Relaxed structures: Fdd2 Ba3P4(110) on P21/c As2Se3(010)

2 cells of Ba3P4(110) on 3 of As2Se3(010), with [1-10] along [101]; the film is strained by +4.6% and +3.1% in the plane and −1.9% along its normal. The learned potential PET-MAD placed the film on the substrate, for up to three pairs of terminations. DFT then relaxed up to 6 Å on each side of the interface, with the rest of the substrate held and the rest of the film rigid, and the same atoms of each slab alone.

The interface (60 As, 48 Ba, 64 P and 90 Se atoms), relaxed in r2SCAN+rVV10:
262
Lattice="-0.1093 12.1222 0 -12.9189 0 0 0 0 60.48" pbc="T T F"
Se -10.605 10.37 6.942
Se -6.299 10.37 6.942
Se -1.993 10.37 6.942
Se -10.54 4.961 7.098
Se -6.233 4.961 7.098
Se -1.927 4.961 7.098
As -9.066 12.05 7.791
As -4.759 12.05 7.791
As -0.453 12.05 7.791
As -8.979 3.297 7.934
As -4.673 3.297 7.934
As -0.366 3.297 7.934
Se -12.588 7.639 7.991
Se -8.281 7.639 7.991
Se -3.975 7.639 7.991
Se -10.387 1.573 8.93
Se -6.081 1.573 8.93
Se -1.774 1.573 8.93
As -11.174 9.346 9.025
As -6.867 9.346 9.025
As -2.561 9.346 9.025
As -11.174 6.024 9.144
As -6.868 6.024 9.144
As -2.561 6.024 9.144
Se -12.748 11.004 9.849
Se -8.441 11.004 9.849
Se -4.135 11.004 9.849
Se -12.702 4.325 10.026
Se -8.396 4.325 10.026
Se -4.09 4.325 10.026
Se -8.796 7.921 11.926
Se -4.489 7.921 11.926
Se -0.183 7.921 11.926
Se -8.742 1.185 12.211
Se -4.435 1.185 12.211
Se -0.129 1.185 12.211
As -10.304 6.195 12.774
As -5.997 6.195 12.774
As -1.691 6.195 12.774
As -10.311 2.859 12.992
As -6.005 2.859 12.992
As -1.698 2.859 12.992
Se -11.113 10.65 13.038
Se -6.807 10.65 13.038
Se -2.501 10.65 13.038
Se -8.906 4.589 13.999
Se -4.599 4.589 13.999
Se -0.293 4.589 13.999
As -12.519 8.92 14.045
As -8.212 8.92 14.045
As -3.906 8.92 14.045
As -12.402 0.134 14.263
As -8.096 0.134 14.263
As -3.79 0.134 14.263
Se -10.949 7.246 14.826
Se -6.643 7.246 14.826
Se -2.337 7.246 14.826
Se -10.894 1.86 15.111
Se -6.588 1.86 15.111
Se -2.281 1.86 15.111
Se -10.747 10.262 16.917
Se -6.441 10.262 16.917
Se -2.134 10.262 16.917
Se -10.692 4.877 17.202
Se -6.385 4.877 17.202
Se -2.079 4.877 17.202
As -9.239 11.988 17.765
As -4.932 11.988 17.765
As -0.626 11.988 17.765
As -9.122 3.203 17.983
As -4.816 3.203 17.983
As -0.51 3.203 17.983
Se -12.735 7.533 18.029
Se -8.429 7.533 18.029
Se -4.123 7.533 18.029
Se -10.527 1.472 18.99
Se -6.221 1.472 18.99
Se -1.915 1.472 18.99
As -11.33 9.264 19.036
As -7.024 9.264 19.036
As -2.717 9.264 19.036
As -11.337 5.927 19.254
As -7.031 5.927 19.254
As -2.725 5.927 19.254
Se -12.899 10.938 19.817
Se -8.593 10.938 19.817
Se -4.287 10.938 19.817
Se -12.845 4.201 20.102
Se -8.539 4.201 20.102
Se -4.233 4.201 20.102
Se -8.796 7.921 21.908
Se -4.489 7.921 21.908
Se -0.183 7.921 21.908
Se -8.742 1.185 22.193
Se -4.435 1.185 22.193
Se -0.129 1.185 22.193
As -10.304 6.195 22.756
As -5.997 6.195 22.756
As -1.691 6.195 22.756
As -10.311 2.859 22.974
As -6.005 2.859 22.974
As -1.698 2.859 22.974
Se -11.113 10.65 23.02
Se -6.807 10.65 23.02
Se -2.501 10.65 23.02
Se -8.906 4.589 23.981
Se -4.599 4.589 23.981
Se -0.293 4.589 23.981
As -12.519 8.92 24.027
As -8.212 8.92 24.027
As -3.906 8.92 24.027
As -12.402 0.134 24.245
As -8.096 0.134 24.245
As -3.79 0.134 24.245
Se -10.949 7.246 24.808
Se -6.643 7.246 24.808
Se -2.337 7.246 24.808
Se -10.894 1.86 25.093
Se -6.588 1.86 25.093
Se -2.281 1.86 25.093
Se -2.156 4.644 26.783
Se -6.182 4.937 27.035
Se -6.468 10.289 26.965
Se -10.946 10.425 27.097
Se -1.803 10.053 27.314
Se -10.979 5.164 27.725
As -9.309 11.965 27.665
As -4.715 3.189 27.843
As -9.284 3.472 27.784
As -4.863 11.967 27.755
As -0.338 11.806 28.056
As -0.742 3.142 28.155
Se -8.408 7.557 28.325
Se -4.145 7.595 28.263
Se -10.514 1.62 28.798
Se -6.186 1.513 28.865
Se -2.057 1.319 29.02
As -1.954 5.05 29.057
As -6.775 5.892 29.123
As -6.876 9.317 29.125
As -2.847 9.152 29.337
Se -12.684 7.598 29.562
Se -8.258 4.057 29.896
Se -4.456 10.957 29.909
Se -8.455 11.111 29.897
Se -4.094 4.139 29.992
As -11.095 5.849 30.058
As -11 9.415 30.18
Se -12.691 11.192 30.393
Se -12.386 4.193 31.145
Ba -4.236 1.502 31.851
Ba -1.954 6.635 31.917
Ba -8.442 6.76 31.941
Ba -10.7 1.42 32.106
P -4.255 8.792 32.535
P -10.524 9.081 32.466
P -7.369 2.125 33.194
P -1.141 2.03 33.251
P -2.485 3.792 33.33
P -8.766 3.866 33.27
Ba -1.558 10.738 33.258
P -4.789 10.623 33.357
Ba -7.916 10.877 33.486
P -11.526 10.549 33.827
Ba -5.635 4.537 34.245
Ba -12.09 4.494 34.301
P -0.945 7.099 34.842
P -7.371 7.157 34.864
P -8.791 5.417 34.968
P -2.37 5.367 34.977
P -10.356 11.911 35.029
P -4.016 11.651 35.096
Ba -4.077 8.176 35.743
Ba -10.549 8.207 35.766
Ba -2.394 2.233 36.112
Ba -8.77 2.285 36.071
P -2.534 10.973 36.481
P -9.024 11.058 36.586
P -12.216 3.107 37.092
P -5.756 3.107 37.092
Ba -12.198 11.981 37.721
Ba -5.738 11.981 37.721
Ba -7.278 5.98 37.862
Ba -0.819 5.98 37.862
P -7.178 2.806 38.78
P -0.718 2.806 38.78
P -10.655 7.007 38.827
P -4.195 7.007 38.827
P -12.082 8.752 38.852
P -5.623 8.752 38.852
Ba -10.462 3.491 39.699
Ba -4.003 3.491 39.699
Ba -8.895 9.554 39.699
Ba -2.436 9.554 39.699
P -12.086 10.346 40.54
P -5.626 10.346 40.54
P -7.181 4.174 40.619
P -0.722 4.174 40.619
P -10.688 12.104 40.559
P -4.229 12.104 40.559
Ba -7.238 0.994 41.526
Ba -0.778 0.994 41.526
Ba -12.148 7.118 41.666
Ba -5.689 7.118 41.666
P -12.223 3.872 42.305
P -5.763 3.872 42.305
P -9.029 7.936 42.731
P -2.57 7.936 42.731
Ba -8.902 4.688 43.361
Ba -2.443 4.688 43.361
Ba -10.551 10.809 43.501
Ba -4.092 10.809 43.501
P -10.451 7.635 44.42
P -3.991 7.635 44.42
P -8.787 1.459 44.491
P -2.328 1.459 44.491
P -7.468 11.836 44.467
P -1.009 11.836 44.467
Ba -12.059 2.261 45.338
Ba -5.6 2.261 45.338
Ba -7.276 8.32 45.338
Ba -0.816 8.32 45.338
P -8.79 3.053 46.179
P -2.33 3.053 46.179
P -7.393 4.811 46.198
P -0.933 4.811 46.198
P -10.454 9.004 46.259
P -3.995 9.004 46.259
Ba -10.511 5.823 47.166
Ba -4.052 5.823 47.166
Ba -8.962 11.947 47.306
Ba -2.503 11.947 47.306
P -9.036 8.701 47.944
P -2.577 8.701 47.944
P -12.193 0.643 48.371
P -5.734 0.643 48.371
Ba -12.154 9.537 49.015
Ba -5.695 9.537 49.015
Ba -7.258 3.469 49.114
Ba -0.799 3.469 49.114
P -7.171 0.318 50.048
P -0.712 0.318 50.048
P -10.583 4.575 50.249
P -4.124 4.575 50.249
P -12.096 6.294 50.152
P -5.637 6.294 50.152
Ba -8.968 7.28 50.764
Ba -2.509 7.28 50.764
Ba -10.491 1.009 51.068
Ba -4.032 1.009 51.068
P -7.317 1.713 51.874
P -0.858 1.713 51.874
P -12.135 7.784 51.904
P -5.675 7.784 51.904
P -10.763 9.573 51.907
P -4.303 9.573 51.907
Ba -12.289 4.487 52.818
Ba -5.83 4.487 52.818
Ba -7.194 10.737 52.798
Ba -0.735 10.737 52.798
P -12.374 1.419 53.526
P -5.915 1.419 53.526

The strained slab of Fdd2 Ba3P4(110) alone (48 Ba and 64 P atoms), relaxed in r2SCAN+rVV10:
112
Lattice="-0.1093 12.1222 0 -12.9189 0 0 0 0 35.84" pbc="T T F"
P -9.135 10.404 6.892
Ba -10.083 1.048 7.589
Ba -2.535 7.117 7.64
Ba -8.426 7.437 7.554
Ba -4.257 1.262 7.863
P -5.234 8.363 8.329
P -3.941 10.172 8.364
P -1.161 2.093 8.479
P -7.283 2.316 8.508
P -8.764 4.047 8.485
P -10.608 10.096 8.496
P -2.453 3.937 8.554
Ba -0.865 11.039 9.305
Ba -7.327 10.604 9.442
Ba -12.147 4.394 9.622
Ba -5.708 4.796 9.694
P -0.871 7.08 10.218
P -9.006 5.369 10.348
P -2.346 5.372 10.326
P -4.03 11.373 10.342
P -10.484 11.449 10.359
P -7.663 7.161 10.475
Ba -10.628 8.262 11.253
Ba -3.976 8.283 11.279
Ba -8.802 2.198 11.363
Ba -2.445 2.217 11.45
P -2.549 11.119 12.011
P -9.1 11.132 12.117
P -12.233 3.014 12.491
P -5.774 3.014 12.491
Ba -12.215 11.888 13.121
Ba -5.756 11.888 13.121
Ba -7.295 5.887 13.261
Ba -0.836 5.887 13.261
P -7.195 2.713 14.179
P -0.736 2.713 14.179
P -10.672 6.914 14.226
P -4.213 6.914 14.226
P -12.1 8.659 14.251
P -5.641 8.659 14.251
Ba -10.479 3.398 15.098
Ba -4.02 3.398 15.098
Ba -8.913 9.461 15.098
Ba -2.453 9.461 15.098
P -12.103 10.253 15.939
P -5.644 10.253 15.939
P -7.199 4.082 16.018
P -0.739 4.082 16.018
P -10.706 12.011 15.958
P -4.246 12.011 15.958
Ba -7.256 0.901 16.925
Ba -0.796 0.901 16.925
Ba -12.166 7.025 17.066
Ba -5.706 7.025 17.066
P -12.24 3.779 17.704
P -5.781 3.779 17.704
P -9.047 7.843 18.131
P -2.587 7.843 18.131
Ba -8.92 4.595 18.76
Ba -2.46 4.595 18.76
Ba -10.569 10.716 18.9
Ba -4.109 10.716 18.9
P -10.468 7.542 19.819
P -4.009 7.542 19.819
P -8.805 1.366 19.89
P -2.345 1.366 19.89
P -7.486 11.743 19.866
P -1.027 11.743 19.866
Ba -12.077 2.168 20.737
Ba -5.617 2.168 20.737
Ba -7.293 8.227 20.737
Ba -0.834 8.227 20.737
P -8.807 2.96 21.578
P -2.348 2.96 21.578
P -7.41 4.718 21.597
P -0.951 4.718 21.597
P -10.472 8.911 21.658
P -4.012 8.911 21.658
Ba -10.529 5.73 22.565
Ba -4.069 5.73 22.565
Ba -8.98 11.854 22.705
Ba -2.52 11.854 22.705
P -9.054 8.608 23.343
P -2.594 8.608 23.343
P -12.211 0.55 23.77
P -5.751 0.55 23.77
Ba -12.172 9.444 24.414
Ba -5.712 9.444 24.414
Ba -7.276 3.377 24.513
Ba -0.817 3.377 24.513
P -7.189 0.225 25.447
P -0.73 0.225 25.447
P -10.601 4.483 25.648
P -4.141 4.483 25.648
P -12.114 6.201 25.551
P -5.654 6.201 25.551
Ba -8.986 7.188 26.163
Ba -2.526 7.188 26.163
Ba -10.509 0.917 26.468
Ba -4.049 0.917 26.468
P -7.335 1.621 27.273
P -0.875 1.621 27.273
P -12.152 7.692 27.303
P -5.693 7.692 27.303
P -10.78 9.48 27.306
P -4.321 9.48 27.306
Ba -12.307 4.395 28.218
Ba -5.847 4.395 28.218
Ba -7.211 10.645 28.197
Ba -0.752 10.645 28.197
P -12.392 1.326 28.925
P -5.932 1.326 28.925
